Relaxed surfaces of CrSi2N4 (R3m)

Miller indices refer to the conventional cell with roughly a = 2.8 Å, c = 29.5 Å. A slab's termination, or an adsorbate's site, needn't be the most stable one. Unless it was free, the lattice is the bulk crystal's, which may come from another functional.

A (0001) slab (8 Cr, 32 N and 16 Si atoms), relaxed in r2SCAN with the first 24 atoms held:
56
Lattice="4.9173 0 0 0 5.6862 0 0 0 31.1244" pbc="T T F"
N 4.105 1.427 11.675
N 1.646 2.838 11.675
N 4.105 4.27 11.675
N 1.646 5.681 11.675
Si 4.107 1.423 13.414
Si 1.649 2.841 13.414
Si 4.107 4.266 13.414
Si 1.649 5.684 13.414
N 0.009 0.002 13.933
N 2.468 1.42 13.933
N 0.009 2.845 13.933
N 2.468 4.263 13.933
N 3.283 0.002 17.191
N 0.824 1.42 17.191
N 3.283 2.845 17.191
N 0.824 4.263 17.191
Si 2.464 1.423 17.709
Si 0.005 2.841 17.709
Si 2.464 4.266 17.709
Si 0.005 5.685 17.709
N 2.461 1.427 19.448
N 0.003 2.838 19.448
N 2.461 4.27 19.448
N 0.003 5.681 19.448
N 0.009 0.002 7.139
N 2.467 1.42 7.139
N 0.009 2.845 7.139
N 2.467 4.263 7.139
Si 4.107 1.423 7.658
Si 1.649 2.841 7.658
Si 4.107 4.266 7.658
Si 1.649 5.684 7.658
N 4.105 1.427 9.397
N 1.646 2.838 9.397
N 4.105 4.27 9.397
N 1.646 5.681 9.397
Cr 3.29 0.001 10.536
Cr 0.831 1.42 10.536
Cr 3.29 2.844 10.536
Cr 0.831 4.264 10.536
Cr 1.646 0.001 20.587
Cr 4.105 1.42 20.587
Cr 1.646 2.844 20.587
Cr 4.105 4.264 20.587
N 2.461 1.427 21.726
N 0.003 2.838 21.726
N 2.461 4.27 21.726
N 0.003 5.681 21.726
Si 2.464 1.423 23.465
Si 0.005 2.841 23.465
Si 2.464 4.266 23.465
Si 0.005 5.684 23.465
N 3.282 0.002 23.984
N 0.824 1.42 23.984
N 3.282 2.845 23.984
N 0.824 4.263 23.984

A (11-20) slab (8 Cr, 32 N and 16 Si atoms), relaxed in r2SCAN:
56
Lattice="4.9173 0 0 1.6436 10.051 0 0 0 24.2413" pbc="T T F"
N 4.172 1.559 6.441
N 1.783 3.211 7.094
N 3.2 6.707 7.061
Si 3.345 2.827 7.171
N 4.852 9.094 7.224
Cr 4.728 0.201 7.336
Si 4.631 7.428 7.33
Si 0.943 2.868 8.485
N 5.638 6.673 8.513
Si 2.385 7.116 8.456
N 4.2 3.359 8.558
N 2.392 8.878 8.58
N 0.853 1.11 8.656
Cr 4.011 9.914 8.709
N 3.261 1.1 9.997
Si 3.329 2.868 9.972
N 1.692 3.371 9.986
N 3.184 6.611 9.962
Si 4.836 7.087 9.994
Cr 6.537 10.011 10.041
N 4.886 8.843 10.061
N 0.812 1.103 11.425
Si 0.869 2.857 11.399
N 4.142 3.355 11.408
N 5.666 6.591 11.42
Si 2.392 7.109 11.397
N 2.429 8.863 11.425
Cr 4.084 10.012 11.438
N 3.271 1.105 12.821
Si 3.327 2.858 12.843
N 1.684 3.356 12.834
N 3.207 6.593 12.834
N 4.887 8.864 12.826
Cr 6.542 10.013 12.81
Si 4.851 7.11 12.857
N 0.803 1.105 14.249
N 2.427 8.847 14.189
Cr 4.079 10.015 14.207
Si 0.87 2.872 14.27
N 4.151 3.376 14.255
N 5.642 6.616 14.293
Si 2.378 7.091 14.259
Cr 6.469 9.921 15.54
N 3.312 1.117 15.59
N 1.742 3.366 15.684
N 3.179 6.68 15.741
N 4.851 8.886 15.67
Si 3.402 2.876 15.757
Si 4.844 7.123 15.798
Cr 2.269 0.211 16.911
Si 2.172 7.437 16.923
N 2.394 9.104 17.026
Si 0.887 2.837 17.071
N 4.242 3.221 17.148
N 5.659 6.717 17.193
N 1.714 1.571 17.804

A (01-12) slab (12 Cr, 48 N and 24 Si atoms, net moment 1.1 μB), relaxed in r2SCAN with the first 36 atoms held:
84
Lattice="5.6862 0 0 0 10.1845 0 0 0 28.9173" pbc="T T F"
N 2.838 8.532 11.625
N 5.681 8.532 11.625
N 2.838 0.596 11.993
N 5.681 0.596 11.993
N 1.42 6.172 12.071
N 4.263 6.172 12.071
Si 2.841 2.311 12.276
Si 5.684 2.311 12.276
N 1.42 2.692 13.168
N 4.263 2.692 13.168
Cr 0.001 9.391 13.431
Cr 2.844 9.391 13.431
Si 1.423 6.418 13.773
Si 4.266 6.418 13.773
N 1.427 8.135 14.052
N 4.27 8.135 14.052
N 1.427 0.199 14.419
N 4.27 0.199 14.419
N 0.002 5.775 14.498
N 2.845 5.775 14.498
Si 1.423 1.914 14.702
Si 4.266 1.914 14.702
N 0.002 2.295 15.594
N 2.845 2.295 15.594
Cr 1.42 8.994 15.858
Cr 4.264 8.994 15.858
Si 2.841 6.021 16.2
Si 5.685 6.021 16.2
N 2.838 7.738 16.478
N 5.681 7.738 16.478
N 2.838 9.987 16.846
N 5.681 9.987 16.846
N 1.42 5.378 16.924
N 4.263 5.378 16.924
Si 2.841 1.517 17.129
Si 5.684 1.517 17.129
N 2.839 0.946 7.319
N 5.685 0.934 7.31
Si 0.006 2.691 7.317
Si 2.848 2.707 7.291
N 1.428 3.253 8.176
N 4.269 3.251 8.177
Cr 0.006 0.102 8.732
Cr 2.854 0.102 8.733
Si 1.425 7.25 8.834
Si 4.269 7.253 8.844
N 1.436 8.957 9.078
N 4.273 8.956 9.115
N 0.006 6.595 9.615
N 2.847 6.594 9.614
N 1.436 1.009 9.694
N 4.27 1.007 9.708
Si 1.427 2.738 9.837
Si 4.268 2.739 9.839
N 0.004 3.131 10.73
N 2.847 3.131 10.731
Cr 1.428 9.774 11.059
Cr 4.271 9.774 11.064
Si 2.842 6.812 11.328
Si 5.685 6.81 11.328
N 1.42 1.88 17.992
N 4.263 1.882 17.99
Cr 0.01 8.612 18.242
Cr 2.851 8.613 18.247
Si 1.423 5.523 18.684
Si 4.267 5.525 18.681
N 1.427 7.279 18.937
N 4.268 7.282 18.932
N 0 4.792 19.331
N 2.847 4.796 19.332
N 4.265 9.666 19.349
N 1.429 9.666 19.355
Si 1.423 1.221 19.61
Si 4.267 1.221 19.606
N 0 1.87 20.325
N 2.846 1.871 20.323
Cr 1.439 8.224 20.569
Cr 4.259 8.227 20.569
Si 0.012 3.622 20.677
Si 2.834 3.622 20.676
N 1.424 3.935 21.525
N 4.266 3.931 21.522
N 0.008 8.105 21.482
N 2.849 8.072 21.518

A (01-12) slab (12 Cr, 48 N and 24 Si atoms, net moment 0.5 μB), relaxed in r2SCAN with the first 36 atoms held:
84
Lattice="5.6862 0 0 0 10.1845 0 0 0 28.9173" pbc="T T F"
N 2.838 8.532 11.625
N 5.681 8.532 11.625
N 2.838 0.596 11.993
N 5.681 0.596 11.993
N 1.42 6.172 12.071
N 4.263 6.172 12.071
Si 2.841 2.311 12.276
Si 5.684 2.311 12.276
N 1.42 2.692 13.168
N 4.263 2.692 13.168
Cr 0.001 9.391 13.431
Cr 2.844 9.391 13.431
Si 1.423 6.418 13.773
Si 4.266 6.418 13.773
N 1.427 8.135 14.052
N 4.27 8.135 14.052
N 1.427 0.199 14.419
N 4.27 0.199 14.419
N 0.002 5.775 14.498
N 2.845 5.775 14.498
Si 1.423 1.914 14.702
Si 4.266 1.914 14.702
N 0.002 2.295 15.594
N 2.845 2.295 15.594
Cr 1.42 8.994 15.858
Cr 4.264 8.994 15.858
Si 2.841 6.021 16.2
Si 5.685 6.021 16.2
N 2.838 7.738 16.478
N 5.681 7.738 16.478
N 2.838 9.987 16.846
N 5.681 9.987 16.846
N 1.42 5.378 16.924
N 4.263 5.378 16.924
Si 2.841 1.517 17.129
Si 5.684 1.517 17.129
N 2.841 0.948 7.315
N 5.685 0.949 7.315
Si 0.005 2.708 7.304
Si 2.848 2.707 7.304
N 1.427 3.258 8.178
N 4.27 3.258 8.178
Cr 0.007 0.106 8.73
Cr 2.85 0.106 8.73
Si 1.425 7.255 8.843
Si 4.268 7.255 8.842
N 1.432 8.958 9.088
N 4.275 8.958 9.088
N 0.004 6.596 9.615
N 2.847 6.597 9.615
N 1.431 1.01 9.699
N 4.274 1.01 9.699
Si 1.426 2.74 9.838
Si 4.269 2.74 9.838
N 0.004 3.132 10.732
N 2.847 3.132 10.732
Cr 1.426 9.775 11.06
Cr 4.27 9.775 11.06
Si 2.842 6.812 11.329
Si 5.685 6.812 11.329
N 1.42 1.878 17.991
N 4.263 1.881 17.987
Cr 0.011 8.611 18.241
Cr 2.852 8.615 18.246
Si 1.424 5.512 18.689
Si 4.268 5.512 18.684
N 1.433 7.279 18.926
N 4.266 7.281 18.921
N 2.849 4.79 19.333
N 5.686 4.788 19.331
N 1.426 9.663 19.359
N 4.269 9.663 19.352
Si 1.422 1.225 19.613
Si 4.267 1.226 19.606
N 2.848 1.865 20.324
N 5.685 1.866 20.326
Cr 1.434 8.21 20.558
Cr 4.264 8.211 20.558
Si 0.026 3.625 20.697
Si 2.822 3.624 20.696
N 0.008 7.799 21.395
N 1.424 3.923 21.543
N 4.267 3.926 21.527
N 2.849 7.895 21.458

A (0 1 -1 11) slab (24 Cr, 96 N and 48 Si atoms, net moment 1.3 μB), relaxed in r2SCAN with the first 64 atoms held:
168
Lattice="5.6862 0 0 0 27.0093 0 0 0 24.7434" pbc="T T F"
Cr 0.001 3.283 10.284
Cr 2.844 3.283 10.284
Cr 1.42 16.787 10.284
Cr 4.264 16.787 10.284
Si 1.423 12.457 10.8
Si 4.266 12.457 10.8
Si 2.841 25.962 10.8
Si 5.685 25.962 10.8
Si 2.841 6.52 10.984
Si 5.684 6.52 10.984
Si 1.423 20.025 10.984
Si 4.266 20.025 10.984
N 0.002 11.525 11.063
N 2.845 11.525 11.063
N 1.42 25.029 11.063
N 4.263 25.029 11.063
N 1.427 3.586 11.651
N 4.27 3.586 11.651
N 2.838 17.091 11.651
N 5.681 17.091 11.651
N 1.42 6.36 11.941
N 4.263 6.36 11.941
N 0.002 19.865 11.941
N 2.845 19.865 11.941
N 2.838 0.248 11.959
N 5.681 0.248 11.959
N 1.427 13.753 11.959
N 4.27 13.753 11.959
Cr 1.42 1.641 12.114
Cr 4.264 1.641 12.114
Cr 0.001 15.145 12.114
Cr 2.844 15.145 12.114
Si 2.841 10.815 12.63
Si 5.685 10.815 12.63
Si 1.423 24.319 12.63
Si 4.266 24.319 12.63
Si 1.423 4.878 12.814
Si 4.266 4.878 12.814
Si 2.841 18.383 12.814
Si 5.684 18.383 12.814
N 1.42 9.883 12.893
N 4.263 9.883 12.893
N 0.002 23.387 12.893
N 2.845 23.387 12.893
N 2.838 1.944 13.481
N 5.681 1.944 13.481
N 1.427 15.449 13.481
N 4.27 15.449 13.481
N 0.002 4.718 13.771
N 2.845 4.718 13.771
N 2.838 12.111 13.789
N 5.681 12.111 13.789
N 1.42 18.223 13.771
N 4.263 18.223 13.771
N 1.427 25.616 13.789
N 4.27 25.616 13.789
Cr 0.001 -0.002 13.944
Cr 2.844 -0.002 13.944
Cr 1.42 13.503 13.944
Cr 4.264 13.503 13.944
Si 1.423 9.173 14.46
Si 4.266 9.173 14.46
Si 2.841 22.677 14.46
Si 5.685 22.677 14.46
Si 0.001 2.32 7.086
Si 2.844 2.323 7.079
Si 1.421 15.825 7.086
Si 4.264 15.828 7.079
Si 0.001 10.254 7.326
Si 2.844 10.254 7.326
Si 1.421 23.759 7.326
Si 4.264 23.758 7.326
N 1.423 1.357 7.386
N 4.265 1.356 7.384
N 2.843 14.861 7.384
N 5.685 14.862 7.386
N 1.422 9.368 7.932
N 4.266 9.368 7.932
N 2.842 22.873 7.932
N 5.685 22.873 7.932
N 1.424 6.482 7.966
N 4.267 6.481 7.968
N 2.841 19.985 7.968
N 5.684 19.986 7.966
N 2.837 3.661 8.154
N 5.681 3.66 8.155
N 1.427 17.164 8.155
N 4.271 17.166 8.154
Cr 1.423 4.966 8.598
Cr 4.267 4.963 8.6
Cr 2.841 18.468 8.6
Cr 5.685 18.471 8.598
Si 1.422 0.609 8.943
Si 4.265 0.61 8.942
Si 1.422 7.958 8.918
Si 4.265 7.957 8.918
Si 0 14.113 8.943
Si 2.842 14.114 8.942
Si -0.001 21.463 8.918
Si 2.843 21.462 8.918
N 1.421 13.168 9.222
N 4.264 13.169 9.223
N 0 26.672 9.222
N 2.844 26.674 9.223
N 2.837 5.187 9.899
N 5.683 5.187 9.901
N 0 7.893 9.92
N 2.844 7.893 9.92
N 1.425 18.691 9.901
N 4.271 18.692 9.899
N 1.421 21.398 9.92
N 4.264 21.397 9.92
N 1.417 1.891 10.118
N 4.269 1.896 10.112
N 0.004 15.396 10.118
N 2.839 15.4 10.112
Si 2.84 3.239 14.686
Si 5.683 3.239 14.686
Si 1.424 16.744 14.686
Si 4.267 16.744 14.686
N 0.001 8.327 14.869
N 2.844 8.326 14.87
N 1.42 21.831 14.869
N 4.263 21.831 14.87
N 1.421 0.328 15.305
N 4.264 0.325 15.307
N 0 13.833 15.305
N 2.844 13.83 15.307
N 1.418 10.576 15.498
N 4.258 10.577 15.495
N 0.003 24.081 15.498
N 2.85 24.082 15.495
N 1.419 3.056 15.613
N 4.261 3.056 15.613
N 0.003 16.561 15.613
N 2.846 16.56 15.613
Cr 0.001 11.956 15.719
Cr 2.837 11.953 15.711
Cr 1.42 25.461 15.719
Cr 4.271 25.458 15.711
Si 1.415 1.571 16.562
Si 4.265 1.571 16.563
Si 2.847 7.709 16.576
Si 5.685 7.713 16.578
Si 0.007 15.075 16.562
Si 2.842 15.075 16.563
Si 1.423 21.218 16.578
Si 4.261 21.213 16.576
N 1.422 6.965 16.948
N 4.266 6.957 16.941
N 2.841 20.461 16.941
N 5.685 20.469 16.948
N 1.375 12.158 17.135
N 0.047 25.662 17.135
N 4.24 12.137 17.157
N 2.868 25.642 17.157
Cr 1.421 10.432 17.34
Cr 4.258 10.418 17.333
Cr 0.001 23.937 17.34
Cr 2.85 23.923 17.333
N 2.839 1.447 17.462
N 5.683 1.469 17.468
N 0.001 9.37 17.526
N 2.845 9.368 17.538
N 1.425 14.974 17.468
N 4.269 14.951 17.462
N 1.421 22.874 17.526
N 4.263 22.873 17.538
